Relaxed structures: amorphous Si56Mg44 oxynitride with 43% N

A learned potential made each cell by melting and quenching, and DFT then relaxed it at 0 K.

A cell of the glass, with its volume free (Mg19N24O31Si24), relaxed in r2SCAN+rVV10:
98
Lattice="10.4582 0 0 0 10.4582 0 0 0 10.4582" pbc="T T T"
N 6.18 1.646 0.024
O 6.816 4.327 0.006
N 1.86 7.314 0.236
O 9.757 8.114 0.234
O 8.025 10.076 0.325
Mg 8.757 4.236 0.381
Si 2.454 0.766 0.451
Mg 3.616 8.553 0.489
O 2.436 2.425 0.649
Mg 5.872 6.095 0.617
Si 6 3.086 0.806
N 4.492 3.84 1.004
Mg 1.127 4.015 0.997
N 10.204 5.58 1.036
Mg 7.558 0.89 1.728
O 2.337 0.13 1.971
O 6.504 2.597 2.312
Mg 1.819 7.035 2.345
Si 4.022 4.632 2.471
N 8.032 4.65 2.512
O 2.423 5.058 2.498
Si 9.33 5.731 2.501
N 5.104 5.94 2.564
N 3.508 8.259 2.644
O 8.547 7.162 2.669
O 7.326 10.003 3.043
Mg 9.067 8.964 3.081
N 8.971 2.052 3.193
Si 3.224 9.857 3.169
Si 7.773 3.188 3.33
O 4.742 0.151 3.421
Mg 6.967 6.255 3.404
Si 4.514 7.21 3.588
O 10.28 5.381 3.799
O 4.128 3.746 3.865
N 0.666 7.811 3.894
N 5.919 8.007 4.031
Si 6.089 9.676 4.012
Mg 5.058 2.05 4.148
N 9.983 10.207 4.325
Si 9.701 1.394 4.57
N 2.407 10.02 4.624
O 6.811 3.061 4.675
Si 0.823 9.269 4.749
Mg 2.442 4.886 4.874
O 3.889 6.389 4.935
Si 0.012 6.605 4.905
O 0.697 2.21 5.088
Mg 5.521 4.459 5.292
O 6.989 5.748 5.365
N 6.32 10.104 5.634
Mg 7.124 7.886 5.655
N 9.13 7.075 5.862
O 1.099 5.962 5.969
N 8.854 1.464 6.083
O 4.911 2.36 6.17
O 9.099 4.277 6.34
Si 2.468 10.027 6.346
Mg 6.778 1.542 6.371
Si 8.283 5.695 6.443
Si 1.439 2.367 6.537
N 0.969 9.203 6.539
N 2.532 3.664 6.602
Mg 4.289 6.753 6.931
O 3.837 9.341 6.889
O 2.313 1.056 6.984
Mg 9.562 10.117 7.009
Si 9.1 2.803 7.074
Si 5.482 9.606 7.065
Si 4.049 3.236 7.247
O 4.947 4.674 7.256
Mg 0.912 7.396 7.397
N 5.952 7.963 7.393
N 0.269 2.726 7.837
Mg 1.283 4.794 7.917
O 7.749 2.77 8.042
N 7.671 5.866 8.021
O 2.695 6.683 8.068
N 5.882 0.344 8.176
Si 7.173 7.404 8.404
O 8.377 8.648 8.441
Mg 6.55 4.264 8.458
O 9.414 0.658 8.732
O 0.134 6.282 8.836
N 4.176 2.604 8.883
Mg 7.575 0.935 9.198
Si 0.031 1.714 9.311
Si 4.949 1.027 9.42
Si 2.858 6.34 9.677
N 2.383 4.688 9.79
O 1.138 0.686 9.949
O 4.369 6.814 10.113
O 7.115 7.536 10.129
Si 8.38 8.694 10.123
N 3.804 0.053 10.224
Si 3.408 3.439 10.179
O 10.028 2.812 10.438
Si 0.256 6.805 10.376

A cell of the glass, with its volume free (Mg19N24O33Si25), relaxed in r2SCAN+rVV10:
101
Lattice="10.5278 0 0 0 10.5278 0 0 0 10.5278" pbc="T T T"
Si 7.416 2.955 0.09
O 2.688 8.311 0.261
N 4.14 0.188 0.462
O 6.099 2.023 0.468
O 1.589 5.233 0.482
N 5.248 8.144 0.589
O 8.989 10.057 0.729
N 1.073 0.643 1.008
Mg 9.909 4.531 1.031
Si 4.979 6.55 1.006
Mg 1.223 7.142 0.983
Si 3.918 9.154 1.032
Mg 7.007 8.998 1.258
O 2.746 2.777 1.423
O 6.437 5.949 1.424
Mg 4.439 1.905 1.55
N 7.941 3.683 1.541
Si 10.373 10.132 1.68
Mg 2.846 4.668 1.826
Si 1.401 2.08 1.977
O 0.135 3.071 2.036
N 0.306 8.575 2.058
O 10.226 6.027 2.219
O 3.857 6.301 2.173
Si 6.782 4.651 2.32
O 5.343 3.767 2.606
O 3.474 9.106 2.591
O 6.446 10.122 2.76
Si 9.849 7.494 2.871
N 8.233 7.969 2.894
Mg 8.986 2.537 2.984
N 9.835 0.518 3.064
O 4.614 1.413 3.398
Mg 8.276 9.934 3.56
N 1.761 1.711 3.723
O 2.061 4.467 3.699
N 7.283 5.384 3.766
Mg 3.823 7.529 3.774
Mg 3.205 0.065 3.852
Mg 0.223 5.13 3.939
O 5.812 7.878 3.851
Si 5.307 2.736 3.957
Si 7.266 7.091 3.991
Si 5.904 9.573 4.205
Si 0.434 0.669 4.339
N 6.899 2.749 4.549
Si 2.365 3.152 4.599
N 10.377 7.148 4.551
O 1.347 9.815 4.553
N 9.41 3.807 4.75
O 4.029 3.304 4.98
Si 7.722 4.222 4.987
O 4.488 9.664 4.972
O 7.172 10.033 5.134
O 2.483 7.678 5.342
Si 0.991 8.324 5.262
N 10.136 1.17 5.71
N 7.668 7.307 5.661
O 1.366 3.264 5.936
Mg 7.65 1.196 5.971
Si 10.156 2.864 5.998
Si 9.351 7.384 6.041
O 4.944 6.702 6.177
N 7.074 4.762 6.462
Mg 3.981 8.481 6.522
N 10.42 8.701 6.505
O 5.896 1.484 6.674
Mg 5.581 3.383 6.665
Si 6.501 6.383 6.679
O 3.231 1.348 6.893
Mg 0.176 0.066 7.419
Si 4.646 0.793 7.444
N 9.326 3.027 7.424
O 9.422 6.483 7.383
Mg 3.441 5.873 7.456
O 4.857 9.735 7.725
Mg 2.305 2.849 7.801
O 4.69 4.432 8.001
Mg 8.529 4.879 8.036
O 3.255 7.654 8.216
O 1.988 4.786 8.275
N 6.441 6.588 8.41
Mg 9.958 8.138 8.462
O 9.194 10.036 8.625
O 4.832 1.561 8.896
N 0.864 1.856 8.932
N 1.517 9.762 8.9
Si 9.93 2.796 8.995
Mg 5.713 8.479 9.043
Si 5.688 5.184 9.064
Si 2.111 8.205 9.227
N 0.826 7.089 9.426
O 6.908 4.113 9.515
Si 0.996 5.355 9.45
N 10.047 4.432 9.562
Si 8.376 0.21 9.826
Si 1.421 0.573 9.854
N 8.619 1.949 9.898
N 6.782 10.171 9.903
Si 5.479 0.698 10.108
O 4.634 5.515 10.294

A cell of the glass, with its volume free (Mg19N24O31Si24), relaxed in r2SCAN+rVV10:
98
Lattice="10.4355 0 0 0 10.4355 0 0 0 10.4355" pbc="T T T"
Si 8.839 6.899 0.047
O 5.79 4.969 0.245
N 8.003 3.535 0.494
O 2.144 5.007 0.547
Mg 2.297 0.734 0.554
Mg 3.002 6.666 0.709
Mg 7.5 9.602 0.884
O 5.62 2.603 1.082
Si 4.792 1.261 1.195
Si 6.552 3.895 1.276
N 4.939 7.279 1.334
N 8.669 6.164 1.556
O 5.891 0.123 1.727
O 10.197 2.131 1.654
Mg 9.534 3.999 1.692
N 3.505 1.381 2.24
Mg 6.793 6.633 2.236
O 2.511 7.654 2.459
N 1.306 10.246 2.475
Si 4.226 7.616 2.74
Si 0.367 1.231 2.825
N 6.446 4.583 2.852
N 7.451 9.023 2.98
Si 9.314 6.392 3.099
Si 1.226 8.658 3.074
N 10.104 7.988 3.222
Si 6.069 9.976 3.284
Si 3.085 2.413 3.504
O 4.613 9.062 3.456
O 9.478 0.477 3.629
O 3.876 3.841 3.594
N 9.856 4.799 3.561
N 1.318 2.531 3.68
Si 8.99 9.266 3.666
Mg 3.033 10.28 3.762
O 4.44 6.404 3.922
Si 5.171 4.745 3.969
O 7.992 6.562 4.106
Si 0.662 4.02 4.445
N 6.119 0.603 4.575
Mg 7.902 4.599 4.604
O 1.882 8.691 4.601
O 1.764 5.185 4.83
N 3.378 1.486 4.92
Mg 2.645 6.877 4.908
Mg 8.066 0.801 5.261
O 8.824 9.245 5.311
Mg 7.434 7.848 5.44
Si 4.858 1.113 5.595
N 5.853 4.677 5.568
Mg 1.615 1.789 5.994
N 7.91 2.684 5.966
N 0.344 3.383 6.027
O 5.599 8.159 6
Mg 0.06 8.795 6.523
Si 6.476 3.426 6.631
O 8.761 4.886 6.624
O 0.447 0.327 6.72
O 5.293 2.264 6.734
Mg 5.209 6.333 6.671
O 4.484 10.427 6.739
Si 9.303 3.277 6.827
Mg 1.417 5.159 6.779
O 3.117 6.749 6.784
O 0.128 6.712 7.24
Si 5.478 9.253 7.202
N 7.78 7.228 7.299
O 2.053 9.031 7.463
Si 9.025 6.172 7.593
O 2.483 1.384 7.739
N 6.884 9.864 7.88
Si 1.512 0.124 7.978
Si 3.032 7.846 8.011
O 9.417 9.116 8.233
N 6.636 3.815 8.357
O 4.544 8.478 8.358
Si 7.85 8.532 8.38
Mg 4.2 1.67 8.466
N 9.192 2.762 8.478
O 4.988 5.963 8.546
O 1.584 4.617 8.557
Mg 8.1 0.902 8.682
Si 5.309 4.54 9.186
N 9.005 5.561 9.24
O 3.945 3.593 9.26
Si 8.217 3.934 9.315
Mg 0.817 6.293 9.372
O 2.537 7.272 9.401
N 1.034 10.373 9.57
Si 2.31 3.901 9.806
Si 10.069 9.422 9.831
Mg 5.554 7.329 9.86
N 7.492 7.932 9.992
Mg 10.266 1.741 10.145
O 4.232 0.755 10.195
O 1.716 2.498 10.255
N 8.911 0.124 10.363
N 10.267 7.814 10.385

A cell of the glass, with its volume free (Mg20N24O32Si24), relaxed in r2SCAN+rVV10:
100
Lattice="10.3905 0 0 0 10.3905 0 0 0 10.3905" pbc="T T T"
O 6.65 7.68 0.434
Mg 3.256 4.826 0.619
O 2.344 8.256 0.664
O 9.799 3.172 0.768
Si 7.548 9.094 0.836
N 1.469 1.26 0.887
Si 3.108 1.621 0.879
N 6.578 0.085 0.968
Mg 10.303 5.063 0.98
O 6.124 3.272 1.227
Si 6.491 6.225 1.218
N 3.805 0.103 1.272
Mg 7.691 1.928 1.302
O 9.303 0.78 1.523
Si 0.073 1.889 1.504
N 3.542 2.98 1.784
N 4.877 6.019 1.8
Mg 1.799 9.816 1.825
O 1.744 5.042 1.867
Si 5.284 0.039 2.072
Mg 3.807 7.8 2.067
N 8.207 8.645 2.293
Si 5.053 2.978 2.506
N 7.232 5.78 2.725
N 10.07 6.298 2.666
O 5.532 1.461 2.956
O 0.322 2.445 3.123
Si 9.449 7.918 3.14
Si 1.375 5.994 3.158
Mg 8.824 0.05 3.299
Mg 2.22 3.45 3.299
N 5.178 9.197 3.301
Si 5.586 5.517 3.363
N 2.365 7.33 3.449
N 0.198 9.158 3.389
O 8.084 2.015 3.478
Si 8.698 5.705 3.716
N 5.207 3.945 3.876
N 2.601 10.014 3.944
Mg 6.833 8.16 4.124
Si 1.602 8.666 4.223
Si 9.362 2.725 4.251
O 1.718 5.026 4.445
N 9.036 4.334 4.599
O 5.318 6.504 4.637
N 8.688 7.206 4.59
Si 4.171 9.798 4.556
Mg 1.232 0.978 4.678
Mg 6.569 1.455 4.775
O 7.541 10.02 4.796
O 2.582 2.405 4.88
O 4.665 0.843 5.319
Mg 3.423 6.857 5.274
N 9.882 1.631 5.446
N 1.445 8.295 5.88
Mg 4.996 4.196 5.974
Si 3.4 1.692 6.077
N 4.081 8.792 6.076
Mg 9.917 7.669 6.201
Mg 1.6 4.636 6.374
Si 7.782 9.971 6.421
O 2.366 0.484 6.576
Mg 8.583 4.908 6.572
O 6.747 3.849 6.715
O 6.747 8.645 6.803
Si 2.475 9.215 6.836
O 3.551 5.542 6.875
O 9.169 9.334 6.921
N 7.201 1.033 7.045
O 0.187 5.858 6.964
Si 10.16 2.068 7.053
N 4 2.763 7.171
O 1.025 3.063 7.256
Si 5.208 8.63 7.363
O 8.946 3.156 7.514
Si 7.363 2.619 7.625
O 8.481 6.436 7.985
O 5.24 7.088 8.119
O 10.227 1.126 8.381
Si 4.123 5.875 8.397
Si 10.056 6.261 8.495
N 2.625 8.954 8.464
O 5.326 9.642 8.613
Mg 9.899 9.616 8.738
Si 3.629 3.075 8.764
Mg 7.235 7.586 8.832
Mg 6.725 0.498 9.201
N 4.737 4.442 9.249
N 0.314 7.677 9.153
N 6.956 2.586 9.285
Mg 0.449 3.134 9.26
O 2.94 6.4 9.406
O 2.326 3.69 9.51
O 10.261 5.028 9.485
Si 1.957 7.817 9.518
O 3.823 1.703 9.693
O 8.147 9.284 9.676
Mg 3.776 10.052 9.652
Si 6.216 3.879 10.023
O 7.007 5.291 10.342

A cell of the glass, with its volume free (Mg19N24O31Si24), relaxed in r2SCAN+rVV10:
98
Lattice="10.4642 0 0 0 10.4642 0 0 0 10.4642" pbc="T T T"
Si 9.488 2.274 0.002
O 3.448 7.324 0.101
Si 10.027 7.355 0.232
O 8.706 8.192 0.154
N 10.186 5.638 0.301
N 8.99 0.719 0.399
Mg 7.629 4.5 0.591
N 4.92 1.457 0.721
Si 5.1 10.202 0.739
N 6.684 9.672 0.979
O 3.225 5.035 1.087
O 0.66 7.944 1.209
O 10.194 3.073 1.316
O 5.973 3.839 1.263
Mg 7.115 7.677 1.291
Si 2.076 0.019 1.417
Si 7.923 0.251 1.619
Si 10.18 4.682 1.732
Si 3.836 7.811 1.72
N 3.761 9.54 1.653
Si 5.707 2.39 1.864
O 2.375 1.507 1.987
O 7.084 1.602 2.15
N 5.273 7.08 2.129
O 8.698 5.032 2.403
Mg 5.109 5.055 2.377
Si 2.494 5.353 2.613
N 2.576 7.15 2.764
Si 1.11 8.147 2.763
N 0.938 4.742 2.892
N 1.363 9.804 2.863
Mg 1.192 2.578 3.052
O 8.549 10.351 3.069
O 7.537 7.736 3.272
O 5.159 2.5 3.465
N 3.579 4.658 3.635
Si 6.127 7.033 3.632
Mg 3.477 0.145 3.72
O 0.058 7.514 3.786
N 6.448 5.365 3.921
Si 8.015 4.736 4.017
Mg 10.206 10.311 4.035
Mg 6.976 1.162 4.115
N 8.089 3.097 4.234
O 5.496 10.242 4.267
Si 4.036 3.308 4.474
O 2.937 2.086 4.629
Mg 8.797 7.783 4.748
O 0.031 1.782 4.758
Mg 0.428 5.821 4.756
Mg 3.161 7.342 4.862
N 5.235 7.539 5.027
O 2.774 9.281 5.22
N 8.875 5.631 5.33
Si 8.967 2.307 5.377
Si 5.706 9.15 5.465
O 2.017 6.125 5.749
O 9.751 9.316 5.714
Mg 5.753 5.589 5.812
N 8.034 1.004 5.929
Mg 1.614 1.704 5.954
O 4.501 3.883 6.017
O 7.29 8.897 5.972
Si 8.474 9.962 6.467
Si 3.136 9.7 6.727
N 4.869 9.821 6.8
N 9.03 3.223 6.851
Si 8.593 4.957 6.931
O 1.352 3.256 7.016
Mg 2.465 4.843 7.023
O 2.178 0.416 7.265
N 6.947 5.253 7.556
Si 10.422 3.37 7.859
Mg 5.225 3.599 7.911
N 10.011 5.081 8.015
O 3.205 8.516 7.969
Mg 7.982 1.841 8.083
O 8.61 10.086 8.134
Si 4.867 8.974 8.291
O 6.161 2.022 8.582
N 6.03 7.861 8.634
O 3.73 2.429 8.851
Si 6.316 6.224 8.886
Mg 2.047 1.449 9.039
N 2.141 5.387 9.004
N 0.075 2.168 9.078
O 4.787 5.37 9.15
Si 0.528 5.77 9.172
O 0.369 7.47 9.216
Si 4.907 1.477 9.451
Mg 7.422 9.229 9.504
N 4.815 10.196 9.471
Mg 10.179 10.379 9.497
Mg 2.114 8.495 9.604
O 8.285 3.176 9.884
Si 3.395 5.707 10.045
O 7.065 6.132 10.315
N 1.605 10.299 10.271
